Relaxed point defects in SiTe3O12Na2FH (Cm)

Each is one defect in a periodic cell, named by the atoms that it adds and removes. Nearby atoms may have rearranged, and its site needn't be the most stable one. Unless it was free, the lattice is the bulk crystal's, which may come from another functional.

O in place of one Si atom (F4H4Na8O49Si3Te12, charge -6), loosely relaxed in r2SCAN:
80
Lattice="3.778 -7.1445 -5.7963 -3.778 -7.1445 5.7963 -11.6994 0 0.0907" pbc="T T T"
O -4.128 -7.066 -5.438
O -4.796 -4.959 -3.852
O -4.653 -9.212 -3.78
O -8.307 -7.142 -3.759
O 0.814 -5.86 -3.842
O 1.025 -8.629 -3.664
Na -6.884 -5.537 -3.032
Na -6.799 -8.678 -2.88
Te 1.873 -7.162 -2.879
Te -3.935 -10.658 -2.829
Na -0.893 -9.161 -2.782
Te -4.013 -3.568 -2.832
Na -0.957 -5.345 -2.642
F 0.622 -3.865 -2.134
O -3.053 -4.949 -1.86
O -2.992 -9.289 -1.846
F -5.578 -7.074 -1.805
O -5.568 -3.615 -1.756
F 0.256 -10.744 -1.717
O -5.484 -10.582 -1.722
O -8.883 -8.471 -1.684
O 0.417 -7.088 -1.654
O -8.95 -5.701 -1.75
H -10.447 -3.646 -1.276
H -4.779 -7.106 -1.172
H -10.603 -10.683 -1.024
O -0.802 -2.071 -0.903
O -1.14 -8.402 -0.386
O -3.578 -7.131 -0.401
O -1.192 -5.862 -0.369
O -1.454 -13.181 -0.293
O -6.988 -11.861 -0.315
O -9.445 -10.589 -0.299
O -9.448 -3.559 -0.299
O -7.017 -9.312 -0.236
O -7.043 -4.822 -0.244
O -6.943 -2.274 -0.21
Te -8.726 -12.483 0.002
Te -2.875 -8.95 0.049
Te -2.762 -1.762 -0.02
Te -3.066 -12.514 0.074
Si -5.872 -10.583 0.073
Te -8.783 -8.834 0.147
Te -8.791 -5.323 0.105
Te -2.935 -5.305 0.056
Si -5.807 -3.57 0.089
Te -8.694 -1.688 0.09
Si -11.725 -7.104 0.179
O -10.452 -12.873 0.324
O -4.75 -4.948 0.295
O -2.247 -10.722 0.362
O -4.708 -9.276 0.358
O -2.197 -3.593 0.397
O -4.582 -2.421 0.431
O -4.686 -11.737 0.587
O -10.553 -8.364 0.582
O -8.115 -7.073 0.58
O -10.561 -5.8 0.568
O -10.351 -1.274 0.614
O -6.29 -10.64 1.827
O -2.662 -8.623 1.869
O -12.186 -7.092 1.897
O -2.848 -5.68 1.878
O -6.147 -3.633 1.897
O -8.715 -9.341 1.97
O -8.688 -4.812 1.952
Na -4.57 -9.55 2.699
Te -1.983 -7.114 3.029
Na -10.585 -5.393 2.987
Na -10.548 -8.724 3.104
O -4.805 -7.498 3.238
Na -4.77 -5.312 3.313
F -9.505 -7.023 3.807
O -7.007 -9.315 3.891
O -12.546 -5.542 3.915
O -6.993 -4.937 3.949
O -12.554 -8.621 3.996
O -4.083 -7.953 4.439
H -8.667 -6.923 4.733
O -7.919 -6.917 5.54

O in place of one Si atom (F4H4Na8O49Si3Te12, charge +1, atomic moments summing to 0.9 μB), loosely relaxed in r2SCAN:
80
Lattice="3.778 -7.1445 -5.7963 -3.778 -7.1445 5.7963 -11.6994 0 0.0907" pbc="T T T"
O -4.651 -7.149 -5.201
O -7.575 -6.72 -5.06
O 1.304 -5.78 -4.06
O -4.866 -9.374 -3.874
O 1.142 -8.582 -3.896
O -4.84 -4.893 -3.827
O -7.828 -7.083 -3.669
Na -0.902 -9.086 -2.773
Te -9.726 -7.15 -2.82
Na -0.915 -5.266 -2.825
Na -6.668 -8.848 -2.604
Na -6.637 -5.413 -2.501
F 0.234 -3.578 -1.981
F 0.162 -10.839 -1.908
O -3.071 -9.334 -1.929
O -8.839 -8.546 -1.854
O 0.42 -7.103 -1.871
O -3.043 -4.924 -1.91
F -5.529 -7.16 -1.762
O -8.889 -5.732 -1.827
O -5.475 -10.758 -1.705
O -5.446 -3.5 -1.688
H -10.693 -3.593 -1.279
H -10.763 -10.776 -1.219
H -4.742 -7.155 -1.14
O -1.132 -8.426 -0.481
O -1.136 -5.848 -0.466
O -3.551 -7.144 -0.362
O -9.452 -3.618 -0.403
O -9.485 -10.697 -0.349
O -7.028 -9.447 -0.329
O -7.028 -4.844 -0.317
O -7.004 -2.271 -0.259
O -1.459 -0.661 -0.254
O -7.004 -12.018 -0.241
Te -3.081 -12.557 -0.05
Si 0.004 -7.131 -0.055
Te -2.861 -8.991 -0.038
Te -2.865 -5.3 -0.024
Te -8.779 -1.821 0.031
Te -3.092 -1.757 0.04
Te -8.765 -12.471 0.089
Si -5.852 -10.676 0.084
Te -8.761 -8.895 0.066
Te -8.771 -5.396 0.075
Si -5.864 -3.612 0.097
O -2.189 -10.853 0.17
O -2.193 -3.448 0.238
O -4.648 -9.409 0.37
O -10.535 -8.432 0.379
O -8.06 -7.144 0.434
O -10.54 -5.859 0.418
O -4.653 -4.88 0.377
O -10.654 -1.701 0.367
O -4.708 -11.946 0.566
O -4.74 -2.352 0.597
O -10.76 -12.607 0.669
O -6.209 -10.585 1.85
O -2.616 -8.661 1.803
O -12.042 -7.133 1.835
O -2.635 -5.657 1.817
O -6.238 -3.694 1.845
O -8.666 -9.307 1.936
O -8.706 -4.95 1.93
Te -1.881 -7.159 2.832
Na -4.662 -8.979 2.95
Na -4.733 -5.398 2.854
Te -7.769 -3.595 2.92
Te -7.728 -10.646 2.954
Na -10.616 -8.846 2.985
Na -10.657 -5.437 3.003
O -3.4 -7.175 3.789
O -6.91 -9.171 3.923
O -6.986 -5.082 3.863
O -12.626 -8.522 3.969
F -9.602 -7.139 3.98
O -12.717 -5.753 4.026
H -8.936 -7.155 4.711
O -5.493 -6.597 4.87
O -7.815 -7.159 5.694

O in place of one Si atom (F4H4Na8O49Si3Te12, charge -1, atomic moments summing to 0.9 μB), loosely relaxed in r2SCAN:
80
Lattice="3.778 -7.1445 -5.7963 -3.778 -7.1445 5.7963 -11.6994 0 0.0907" pbc="T T T"
O -4.209 -7.141 -5.379
O -4.793 -9.31 -3.855
O 0.966 -8.516 -3.904
O 0.96 -5.776 -3.904
O -4.8 -4.973 -3.857
O -8.194 -7.143 -3.601
Na -0.903 -9.079 -2.769
Te -9.794 -7.144 -2.797
Na -0.903 -5.21 -2.766
Na -6.805 -8.757 -2.638
Na -6.806 -5.53 -2.636
F 0.207 -10.806 -1.852
O -3.049 -9.314 -1.909
O -3.052 -4.982 -1.913
F 0.206 -3.481 -1.851
O -9.055 -8.667 -1.758
F -5.542 -7.144 -1.76
O 0.396 -7.147 -1.771
O -9.06 -5.62 -1.758
O -5.478 -10.634 -1.741
O -5.48 -3.649 -1.74
H -10.717 -10.787 -1.149
H -4.775 -7.145 -1.117
H -10.717 -3.497 -1.15
O -1.151 -8.424 -0.451
O -1.153 -5.867 -0.454
O -1.345 -13.226 -0.438
O -6.98 -11.956 -0.405
O -6.976 -2.327 -0.401
O -1.347 -1.057 -0.445
O -7.058 -9.424 -0.297
O -3.576 -7.146 -0.301
O -7.061 -4.859 -0.301
O -9.516 -10.771 -0.243
O -9.513 -3.513 -0.244
Te -3.004 -12.538 0.012
Si -5.838 -10.651 0.041
Te -2.871 -8.992 -0.01
Si -0.012 -7.143 -0.012
Te -2.872 -5.299 -0.012
Si -5.837 -3.636 0.041
Te -3.001 -1.753 0.013
Te -8.666 -12.519 0.055
Te -8.816 -8.916 0.093
Te -8.819 -5.367 0.091
Te -8.662 -1.765 0.057
O -2.212 -10.785 0.255
O -2.211 -3.506 0.253
O -4.712 -11.945 0.441
O -4.67 -9.383 0.393
O -8.121 -7.141 0.415
O -4.671 -4.906 0.384
O -4.71 -2.344 0.446
O -10.572 -8.431 0.526
O -10.577 -5.847 0.524
O -10.436 -13.12 0.671
O -10.43 -1.169 0.672
O -6.231 -10.678 1.808
O -2.588 -8.714 1.822
O -2.594 -5.574 1.821
O -6.23 -3.614 1.81
O -12.102 -7.141 1.867
O -8.689 -9.355 1.953
O -8.694 -4.928 1.951
Te -1.972 -7.143 2.812
Te -7.742 -10.711 2.935
Na -4.772 -8.985 2.948
Te -7.741 -3.579 2.935
Na -10.674 -8.83 2.977
Na -10.675 -5.459 2.977
Na -4.772 -5.307 2.956
O -3.64 -7.146 3.488
O -6.947 -9.275 3.887
F -9.528 -7.143 3.91
O -6.953 -5.021 3.884
O -12.785 -8.516 4.01
O -12.79 -5.768 4.01
H -8.783 -7.145 4.592
O -7.667 -7.146 5.488
O -14.545 -7.146 5.755

O in place of one Si atom (F4H4Na8O49Si3Te12, charge -3, atomic moments summing to 0.8 μB), loosely relaxed in r2SCAN:
80
Lattice="3.778 -7.1445 -5.7963 -3.778 -7.1445 5.7963 -11.6994 0 0.0907" pbc="T T T"
O -3.974 -7.266 -5.476
O -4.758 -9.412 -3.866
O 1.005 -8.557 -3.941
O 0.927 -5.81 -3.938
O -8.194 -7.037 -3.786
O -4.858 -5.035 -3.814
Na -6.823 -8.759 -3.005
Te -9.745 -7.155 -2.87
Na -0.865 -9.177 -2.786
Na -0.902 -5.225 -2.776
Na -6.742 -5.594 -2.548
F 0.293 -10.816 -1.892
O -3.033 -9.422 -1.931
O -8.906 -8.585 -1.869
O -3.027 -5.022 -1.924
O -5.498 -10.793 -1.776
F -5.568 -7.294 -1.832
O 0.417 -7.198 -1.84
O -9.026 -5.684 -1.804
F 0.269 -3.567 -1.825
O -5.457 -3.647 -1.725
H -10.502 -10.715 -1.155
H -4.76 -7.268 -1.211
H -10.622 -3.582 -1.103
O -1.37 -13.291 -0.465
O -1.168 -8.506 -0.491
O -1.159 -5.947 -0.487
O -9.498 -10.694 -0.439
O -3.599 -7.228 -0.448
O -7.007 -2.463 -0.373
O -1.328 -1.158 -0.45
O -7.115 -11.99 -0.337
O -7.017 -9.454 -0.342
O -7.031 -4.974 -0.314
O -9.488 -3.618 -0.286
Si 0.003 -7.218 -0.073
Te -8.797 -12.753 0.011
Te -3.032 -12.601 -0.02
Si -5.911 -10.759 0.004
Te -8.789 -8.974 -0.006
Te -2.902 -9.045 -0.044
Te -2.887 -5.399 -0.047
Si -5.857 -3.703 0.036
Te -8.689 -1.775 0.028
Te -2.994 -1.85 -0.005
Te -8.813 -5.426 0.055
O -2.272 -10.846 0.253
O -4.681 -9.492 0.327
O -4.673 -4.978 0.332
O -2.219 -3.602 0.283
O -4.766 -12.066 0.391
O -10.54 -8.465 0.396
O -8.125 -7.2 0.401
O -10.578 -5.9 0.462
O -4.701 -2.415 0.474
O -10.309 -1.144 0.477
O -11.545 -11.563 1.189
O -12.08 -7.284 1.746
O -6.217 -10.728 1.795
O -2.723 -8.674 1.792
O -2.703 -5.793 1.767
O -6.199 -3.737 1.81
O -8.679 -9.425 1.873
O -8.664 -5.031 1.916
O -11.693 -10.706 2.056
Te -1.846 -7.23 2.824
Te -7.763 -10.787 2.883
Te -7.744 -3.661 2.899
Na -10.552 -8.851 3.012
Na -10.559 -5.492 3.023
Na -4.648 -8.977 3.13
Na -4.626 -5.379 3.112
O -3.36 -7.166 3.795
O -12.569 -5.86 3.796
O -6.939 -9.359 3.873
O -12.626 -8.643 3.893
F -9.43 -7.189 3.874
O -6.946 -5.105 3.862
H -8.701 -7.216 4.597
O -7.652 -7.233 5.469

O in place of one Si atom (F4H4Na8O49Si3Te12, charge -5, atomic moments summing to 0.9 μB), loosely relaxed in r2SCAN:
80
Lattice="3.778 -7.1445 -5.7963 -3.778 -7.1445 5.7963 -11.6994 0 0.0907" pbc="T T T"
O -4.005 -7.345 -5.475
O 0.872 -8.506 -3.957
O -8.294 -7.118 -3.822
O 0.911 -5.76 -3.753
O -4.803 -5.112 -3.821
Na -6.861 -8.768 -3.008
Te 1.882 -7.187 -2.951
Te -3.988 -3.683 -2.931
Na -0.964 -9.078 -2.8
Na -0.923 -5.122 -2.79
Na -6.829 -5.524 -2.592
F 0.448 -10.64 -2.173
O -3.078 -9.377 -1.926
O -8.957 -8.63 -1.877
F -5.598 -7.254 -1.867
O -3.014 -5.039 -1.934
O -5.483 -10.859 -1.786
O 0.388 -7.25 -1.775
F 0.277 -3.555 -1.768
O -8.993 -5.814 -1.741
O -5.448 -3.747 -1.729
H -10.481 -10.699 -1.334
H -4.795 -7.21 -1.248
H -10.592 -3.642 -1.058
O -9.496 -10.762 -0.501
O -1.239 -8.468 -0.481
O -3.618 -7.17 -0.477
O -1.146 -5.92 -0.455
O -7.071 -2.55 -0.465
O -1.497 -1.004 -0.472
O -7.068 -9.553 -0.4
O -7.057 -12.081 -0.323
O -7.017 -5.046 -0.277
O -9.492 -3.7 -0.278
O -0.266 -12.027 -0.062
Si -0.022 -7.253 -0.051
Te -3.066 -1.774 -0.06
Te -8.775 -12.78 0.005
Si -5.873 -10.8 -0.001
Te -8.827 -9.049 -0.025
Te -2.983 -8.987 -0.024
Te -2.875 -5.343 -0.047
Si -5.862 -3.729 0.011
Te -8.721 -1.837 0.014
Te -2.87 -12.561 0.064
Te -8.799 -5.509 0.094
O -4.784 -9.404 0.259
O -2.26 -3.56 0.251
O -4.663 -12.01 0.38
O -2.394 -10.691 0.434
O -10.568 -8.521 0.402
O -8.132 -7.292 0.438
O -4.672 -4.995 0.382
O -4.734 -2.464 0.418
O -10.566 -5.965 0.523
O -10.357 -1.236 0.467
O -11.297 -11.881 1.174
O -12.134 -7.347 1.748
O -6.22 -10.768 1.769
O -8.72 -9.52 1.839
O -2.897 -8.499 1.81
O -2.648 -5.726 1.771
O -6.217 -3.66 1.757
O -8.614 -5.089 1.941
O -8.57 -2.332 1.919
O -11.706 -10.893 2.022
Te -1.885 -7.184 2.837
Na -10.708 -9.06 2.885
Te -7.709 -3.678 2.915
Na -4.563 -5.211 2.984
Na -10.45 -5.63 3.099
Na -4.602 -8.898 3.357
O -6.965 -9.397 3.813
F -9.496 -7.419 3.806
O -12.508 -5.877 3.78
O -6.765 -5.008 3.834
O -12.737 -8.656 3.891
O -3.367 -6.999 3.86
H -8.716 -7.37 4.628
O -7.835 -7.293 5.434

O in place of one Si atom (F4H4Na8O49Si3Te12, charge +3, atomic moments summing to 0.9 μB), loosely relaxed in r2SCAN:
80
Lattice="3.778 -7.1445 -5.7963 -3.778 -7.1445 5.7963 -11.6994 0 0.0907" pbc="T T T"
O -4.761 -7.151 -5.193
O -7.689 -6.542 -5.022
O 1.312 -5.798 -4.091
O 1.198 -8.598 -3.872
O -4.821 -4.915 -3.786
O -7.827 -7.121 -3.704
Na -0.981 -5.35 -2.859
Na -0.902 -9.075 -2.769
Te -9.713 -7.135 -2.808
Te -3.917 -3.531 -2.815
Na -6.632 -8.77 -2.475
Na -6.67 -5.355 -2.512
F 0.171 -3.63 -2.012
F 0.135 -10.869 -1.909
O -3.12 -9.301 -1.948
O 0.4 -7.115 -1.881
O -8.89 -5.68 -1.857
O -8.806 -8.501 -1.829
F -5.536 -7.067 -1.75
O -3.06 -4.96 -1.848
O -5.511 -10.725 -1.717
O -5.404 -3.483 -1.655
H -10.748 -3.63 -1.335
H -10.798 -10.757 -1.226
H -4.761 -7.126 -1.132
O -1.115 -8.453 -0.423
O -1.163 -5.875 -0.383
O -9.461 -3.505 -0.438
O -10.789 -1.321 -0.419
O -7.053 -12.036 -0.303
O -9.473 -10.666 -0.343
O -6.989 -9.435 -0.287
O -3.562 -7.181 -0.334
O -7.047 -4.761 -0.344
O -6.873 -2.183 -0.219
O -1.465 -0.634 -0.213
Te -3.086 -12.579 -0.085
Si 0.048 -7.12 -0.094
Te -2.857 -9.015 -0.044
Te -8.766 -5.368 0.047
Te -2.894 -5.355 0.033
Te -8.639 -1.81 -0.025
Te -8.803 -12.42 0.142
Si -5.856 -10.707 0.086
Te -8.719 -8.867 0.085
Si -5.827 -3.603 0.108
Te -3.051 -1.797 0.079
O -2.19 -10.858 0.162
O -10.546 -5.788 0.321
O -4.622 -9.449 0.418
O -10.489 -8.39 0.394
O -8.035 -7.101 0.438
O -4.679 -4.935 0.437
O -2.199 -3.538 0.365
O -4.734 -12 0.502
O -4.68 -2.401 0.655
O -10.791 -12.488 0.793
O -6.2 -10.692 1.85
O -11.922 -7.057 1.813
O -6.289 -3.65 1.835
O -8.582 -9.307 1.949
O -2.611 -8.657 1.876
O -8.748 -4.911 1.901
O -8.793 -2.208 1.851
O -2.818 -5.906 1.966
Na -4.765 -9.131 2.757
Na -4.892 -5.278 2.788
Te -13.404 -7.232 2.875
Te -7.817 -3.576 2.911
Na -10.429 -8.793 2.972
Na -10.683 -5.336 3.06
O -7.013 -5.067 3.841
O -12.391 -8.51 3.896
O -6.817 -9.244 3.964
F -9.594 -7.05 4.001
O -12.923 -5.801 4.08
O -3.206 -7.859 4.167
H -8.928 -7.13 4.724
O -5.478 -6.64 4.81
O -7.786 -7.203 5.692

O in place of one Te atom (F4H4Na8O49Si4Te11, charge +2, atomic moments summing to 3.4 μB), loosely relaxed in r2SCAN:
80
Lattice="3.778 -7.1445 -5.7963 -3.778 -7.1445 5.7963 -11.6994 0 0.0907" pbc="T T T"
O -4.312 -7.152 -5.297
O -8.334 -7.49 -4.113
O 1.338 -8.501 -3.993
O -4.901 -9.376 -3.837
O -4.9 -4.902 -3.849
O 1.022 -5.456 -3.678
Na -0.864 -9.106 -2.993
O 1.896 -6.159 -2.912
Na -1.072 -5.243 -2.863
Te -3.957 -3.565 -2.842
Na -6.728 -5.533 -2.709
Na -6.896 -8.897 -2.649
O -9.012 -5.278 -2.145
F 0.148 -10.766 -1.884
O -3.022 -9.334 -1.874
F -5.597 -7.232 -1.891
O -3.118 -5.038 -1.897
F 0.13 -3.586 -1.851
O -5.438 -10.779 -1.702
O -9.067 -8.446 -1.73
O -5.47 -3.546 -1.725
O -0.04 -7.37 -1.608
H -4.836 -7.209 -1.263
H -10.793 -10.76 -1.163
H -10.829 -3.56 -1.13
O -1.169 -1.25 -0.639
O -3.615 -7.18 -0.395
O -1.163 -5.959 -0.401
O -7.042 -4.839 -0.423
O -7.035 -12.023 -0.286
O -9.539 -10.738 -0.307
O -7.05 -9.498 -0.322
O -9.481 -3.566 -0.291
O -7.003 -2.277 -0.303
O -1.157 -13.003 -0.168
O -1.113 -8.524 -0.196
Te -2.928 -12.498 -0.028
Te -2.957 -8.981 0.031
Te -2.94 -5.361 -0.009
Si -5.818 -3.548 0.036
Te -2.819 -1.838 0.021
Te -8.793 -12.545 0.097
Si -5.874 -10.744 0.086
Te -8.797 -8.965 0.093
O -8.07 -7.132 0.111
Te -8.757 -5.337 0.077
Te -8.749 -1.756 0.083
O -10.535 -5.84 0.248
Si -11.673 -7.172 0.257
O -2.161 -3.644 0.294
O -2.25 -10.737 0.359
O -4.714 -9.435 0.437
O -4.704 -4.89 0.403
O -10.571 -1.362 0.358
O -10.544 -13.087 0.511
O -4.664 -12.041 0.491
O -4.604 -2.311 0.464
O -10.504 -8.396 0.622
O -6.214 -10.747 1.847
O -6.235 -3.599 1.8
O -2.745 -8.521 1.894
O -12.009 -7.036 1.939
O -2.739 -5.762 1.851
O -8.621 -5.018 1.944
O -8.573 -9.283 1.961
Na -4.766 -9.05 2.926
Na -4.745 -5.267 2.869
Te -7.729 -3.581 2.941
Te -13.573 -7.12 2.991
Na -10.544 -8.848 3.114
Na -10.538 -5.476 3.204
O -6.874 -9.315 3.926
O -6.82 -5.02 3.892
O -12.695 -8.521 3.98
F -9.376 -7.173 4.023
O -3.422 -7.038 3.956
O -12.715 -5.726 3.998
H -8.616 -7.172 4.66
O -7.398 -7.146 5.512
Si -3.78 -7.205 5.676

O in place of one Te atom (F4H4Na8O49Si4Te11, charge -2, atomic moments summing to 1.7 μB), loosely relaxed in r2SCAN:
80
Lattice="3.778 -7.1445 -5.7963 -3.778 -7.1445 5.7963 -11.6994 0 0.0907" pbc="T T T"
O -4.527 -7.192 -5.232
O -8.311 -7.17 -3.992
O -4.922 -9.416 -3.889
O 0.983 -8.483 -3.933
O 1.03 -5.721 -3.911
O -4.868 -4.913 -3.752
Te 1.9 -7.133 -2.926
Na -0.961 -5.225 -2.82
Na -0.886 -9.088 -2.746
Na -6.799 -8.859 -2.71
Na -6.717 -5.434 -2.699
F 0.308 -10.655 -1.892
O -3.056 -9.326 -1.908
O -8.892 -8.491 -1.873
O -8.904 -5.731 -1.864
F 0.21 -3.562 -1.902
F -5.655 -7.191 -1.823
O 0.369 -7.099 -1.822
O -3 -4.894 -1.845
O -5.423 -10.714 -1.74
O -5.498 -3.418 -1.681
H -4.843 -7.166 -1.238
H -10.711 -3.602 -1.187
H -10.403 -10.609 -1.054
O -3.628 -7.14 -0.459
O -1.143 -13.028 -0.365
O -9.514 -10.637 -0.388
O -7.046 -9.485 -0.358
O -1.181 -8.399 -0.442
O -1.184 -5.851 -0.353
O -7.062 -4.813 -0.357
O -9.499 -3.614 -0.376
O -1.254 -1.312 -0.434
O -7.059 -2.246 -0.264
O -6.876 -11.968 -0.213
Si -0.084 -0.133 -0.053
Te -2.894 -12.47 0.011
Te -8.825 -8.989 0.035
Te -2.907 -8.927 -0.013
Si -0.007 -7.122 -0.01
Te -2.941 -5.325 -0.004
Si -5.873 -3.543 0.021
Te -8.843 -1.829 0.035
Te -2.987 -1.828 0.016
O -9.243 -13.161 0.081
Si -5.842 -10.664 0.118
Te -8.769 -5.426 0.062
O -4.72 -4.85 0.333
O -2.214 -10.702 0.352
O -4.678 -9.375 0.383
O -10.534 -8.335 0.433
O -8.081 -7.177 0.362
O -10.562 -5.8 0.408
O -10.631 -1.399 0.413
O -10.46 -13.161 0.535
O -4.649 -11.976 0.452
O -2.284 -3.562 0.454
O -4.736 -2.249 0.501
O -12.085 -7.207 1.804
O -2.918 -5.847 1.82
O -6.224 -3.616 1.811
O -6.163 -10.582 1.879
O -8.613 -9.246 1.926
O -2.778 -8.519 1.873
O -8.642 -4.999 1.939
Te -7.797 -10.731 2.884
Te -1.874 -7.103 2.867
Te -7.737 -3.594 2.914
Na -4.77 -9.02 2.985
Na -10.565 -8.759 3.028
Na -4.614 -5.138 3.125
Na -10.61 -5.385 3.321
O -12.757 -5.699 3.787
O -6.927 -9.3 3.934
O -12.719 -8.562 3.947
O -6.825 -4.999 3.911
O -3.41 -7.174 4.02
F -9.403 -7.119 4.007
H -8.611 -7.123 4.614
O -7.417 -7.126 5.441

O in place of one Te atom (F4H4Na8O49Si4Te11, charge -4), loosely relaxed in r2SCAN:
80
Lattice="3.778 -7.1445 -5.7963 -3.778 -7.1445 5.7963 -11.6994 0 0.0907" pbc="T T T"
O -4.634 -7.178 -5.074
O -8.327 -7.222 -3.964
O 0.962 -8.492 -3.925
O 1.062 -5.737 -3.883
O -4.866 -4.923 -3.739
Te 1.891 -7.158 -2.904
Na -6.751 -5.508 -2.853
Na -0.958 -5.207 -2.865
Na -0.913 -9.081 -2.761
Na -6.804 -8.906 -2.698
F 0.284 -10.605 -1.898
O -3.051 -9.342 -1.898
O -8.904 -8.525 -1.865
F -5.661 -7.196 -1.855
O -8.892 -5.756 -1.861
O -2.972 -4.891 -1.856
F 0.224 -3.573 -1.895
O 0.349 -7.096 -1.816
O -5.427 -10.745 -1.741
O -5.505 -3.363 -1.699
H -4.836 -7.177 -1.275
H -10.679 -3.597 -1.183
H -10.359 -10.607 -0.999
O -1.189 -8.375 -0.477
O -3.632 -7.145 -0.518
O -7.074 -4.791 -0.382
O -9.472 -3.604 -0.427
O -1.249 -1.283 -0.428
O -1.135 -13.02 -0.343
O -9.51 -10.64 -0.341
O -6.997 -9.359 -0.332
O -1.194 -5.845 -0.308
O -6.92 -11.911 -0.154
O -7.055 -2.227 -0.25
O -9.264 -13.409 -0.048
Te -2.877 -12.457 0.031
Te -8.787 -8.983 0.039
Te -2.902 -8.924 0.009
Si -0.009 -7.129 0
Te -2.966 -5.329 -0.022
Si -5.883 -3.527 -0.003
Te -8.846 -1.804 0.047
Te -2.98 -1.824 0.016
Si -0.029 -0.103 -0.03
Si -5.913 -10.711 0.132
Te -8.776 -5.423 0.051
O -4.745 -4.841 0.246
O -2.166 -10.679 0.36
O -4.659 -9.418 0.398
O -10.51 -8.331 0.41
O -8.082 -7.155 0.375
O -10.576 -5.785 0.385
O -10.664 -1.475 0.37
O -4.628 -12.015 0.457
O -2.295 -3.57 0.465
O -4.734 -2.256 0.503
O -10.507 -13.229 0.588
O -12.083 -7.288 1.785
O -3.069 -5.92 1.762
O -6.226 -3.627 1.797
O -6.146 -10.546 1.914
O -8.61 -9.243 1.928
O -2.748 -8.503 1.882
O -8.642 -5.012 1.928
O -8.706 -2.305 1.904
Te -7.795 -10.735 2.875
Te -7.732 -3.612 2.924
Na -4.733 -8.997 3.009
Na -10.56 -8.737 3.006
Te -13.557 -7.002 2.958
Na -4.581 -5.132 3.21
O -12.808 -5.467 3.517
Na -10.626 -5.382 3.551
O -6.92 -9.309 3.946
O -6.8 -5.009 3.907
O -12.654 -8.432 3.986
O -3.402 -7.158 4.009
F -9.356 -7.148 4.005
H -8.57 -7.132 4.64
O -7.406 -7.142 5.445

O in place of one Te atom (F4H4Na8O49Si4Te11, charge +1, atomic moments summing to 2.6 μB), loosely relaxed in r2SCAN:
80
Lattice="3.778 -7.1445 -5.7963 -3.778 -7.1445 5.7963 -11.6994 0 0.0907" pbc="T T T"
O -4.315 -7.153 -5.334
O -8.366 -7.554 -4.123
O 1.316 -8.448 -4.049
O -4.915 -9.343 -3.84
O -4.86 -4.969 -3.82
O 1.083 -5.406 -3.669
Te -3.964 -10.697 -2.859
Na -0.734 -9.099 -2.89
O -9.755 -6.172 -2.861
Te -3.959 -3.573 -2.853
Na -1.023 -5.265 -2.806
Na -6.985 -8.89 -2.679
Na -6.711 -5.526 -2.699
O -8.948 -5.356 -2.133
F 0.203 -10.825 -1.88
O -3.025 -9.316 -1.901
O -3.087 -5.012 -1.914
F 0.157 -3.572 -1.857
F -5.647 -7.254 -1.849
O -5.457 -10.759 -1.701
O -9.274 -8.519 -1.679
O -5.468 -3.557 -1.722
O 0.47 -7.502 -1.583
H -4.884 -7.218 -1.226
H -10.745 -10.792 -1.141
H -10.785 -3.562 -1.145
O -1.174 -1.256 -0.673
O -1.181 -5.99 -0.455
O -7.112 -9.465 -0.368
O -3.625 -7.164 -0.385
O -7.037 -4.862 -0.407
O -7.049 -12.002 -0.285
O -1.131 -8.504 -0.276
O -9.463 -3.572 -0.315
O -7.001 -2.283 -0.303
O -1.176 -13.006 -0.199
O -9.58 -10.771 -0.203
Te -2.947 -12.49 -0.035
Te -2.934 -8.962 0.013
Te -2.898 -5.352 -0.019
Si -5.812 -3.558 0.04
Te -2.831 -1.832 0.001
Te -8.808 -12.537 0.109
Si -5.896 -10.705 0.063
Te -8.861 -8.924 0.098
Te -8.75 -5.367 0.103
Te -8.75 -1.766 0.065
Si -11.696 -7.207 0.206
O -10.551 -5.824 0.221
O -2.249 -10.729 0.339
O -2.15 -3.625 0.285
O -10.578 -1.38 0.333
O -4.71 -9.414 0.403
O -8.085 -7.127 0.378
O -4.676 -4.882 0.382
O -10.553 -13.123 0.542
O -4.673 -12.034 0.503
O -4.61 -2.301 0.469
O -10.538 -8.396 0.776
O -6.223 -10.703 1.818
O -6.246 -3.62 1.792
O -2.758 -8.504 1.889
O -12.051 -6.989 1.902
O -2.76 -5.748 1.857
O -8.589 -9.324 1.961
O -8.68 -4.952 1.956
Na -4.766 -9.061 2.893
Na -4.761 -5.265 2.868
Te -13.582 -7.102 2.984
Na -10.54 -8.844 3.114
Na -10.567 -5.462 3.199
O -6.884 -9.312 3.91
O -6.843 -4.993 3.888
O -12.69 -8.511 3.961
F -9.402 -7.152 3.997
O -3.42 -7.028 3.966
O -12.735 -5.711 4.006
H -8.638 -7.15 4.63
O -7.409 -7.135 5.452
Si -3.794 -7.211 5.67
